Relaxed crystal structures

K2FeC4O4 (Fddd), relaxed in r2SCAN:
{"group": "Fddd", "origin": 2, "cell": {"a": 5.532, "b": 11.545, "c": 22.972}, "sites": [["K", "16g", 0.125, 0.125, 0.4482], ["Fe", "8a", 0.125, 0.125, 0.125], ["C", "32h", 0.0736, 0.301, 0.3304], ["O", "32h", 0.0336, 0.255, 0.9502]]}

NaOCN (Cm), no spin, relaxed in r2SCAN:
{"group": "Cm", "cell": {"a": 6.125, "b": 3.59, "c": 5.241, "beta": 108.18}, "sites": [["Na", "2a", 0, 0, 0], ["C", "2a", 0.4982, 0, 0.4898], ["O", "2a", 0.5972, 0, 0.7306], ["N", "2a", 0.4009, 0, 0.2563]]}

Rb2CO3 (Pnma), relaxed in r2SCAN:
{"group": "Pnma", "cell": {"a": 7.486, "b": 5.955, "c": 9.968}, "sites": [["Rb", "4c", 0.0356, 0.25, 0.2272], ["Rb", "4c", 0.1858, 0.25, 0.5824], ["C", "4c", 0.2549, 0.25, 0.9177], ["O", "4c", 0.3233, 0.25, 0.0373], ["O", "8d", 0.2222, 0.0619, 0.8581]]}

Li2C2O4 (P21/c), relaxed in r2SCAN:
{"group": "P2_1/n", "cell": {"a": 3.205, "b": 4.796, "c": 9.963, "beta": 103.42}, "sites": [["Li", "4e", 0.3758, 0.4501, 0.138], ["C", "4e", 0.951, 0.9461, 0.0683], ["O", "4e", 0.7841, 0.7075, 0.0635], ["O", "4e", 1.0439, 0.1041, 0.1708]]}
